Relaxed surfaces of CrN (Fm-3m)

Miller indices refer to the conventional cell with roughly a = 4.2 Å. A slab's termination, or an adsorbate's site, needn't be the most stable one. Unless it was free, the lattice is the bulk crystal's, which may come from another functional.

A (211) slab (16 Cr and 16 N atoms, net moment 4 μB), relaxed in r2SCAN with the first 14 atoms held:
32
Lattice="2.9784 0 0 0 7.0938 0 0 0 28.6478" pbc="T T F"
N 0 5.977 11.424
N 1.489 1.376 12.182
Cr 1.489 4.8 12.27
Cr 0 0.214 13.016
N 0 3.638 13.105
N 1.489 6.13 13.862
Cr 1.489 2.46 13.951
Cr 0 4.968 14.697
N 0 1.298 14.786
N 1.489 3.79 15.543
Cr 1.489 0.12 15.631
Cr 0 2.628 16.377
N 0 6.052 16.466
N 1.489 1.45 17.223
N 1.489 1.01 7.342
Cr 0 0.288 8.034
N 1.489 6.033 8.892
Cr 1.489 2.309 8.982
N 0 1.248 9.741
Cr 0 4.932 9.658
N 1.489 3.686 10.46
Cr 1.489 7.08 10.595
Cr 0 2.547 11.338
Cr 1.489 4.881 17.31
Cr 0 0.348 18.052
N 0 3.742 18.188
N 1.489 6.18 18.906
Cr 1.489 2.496 18.99
Cr 0 5.118 19.666
N 0 1.395 19.756
Cr 1.489 0.046 20.613
N 0 6.418 21.306
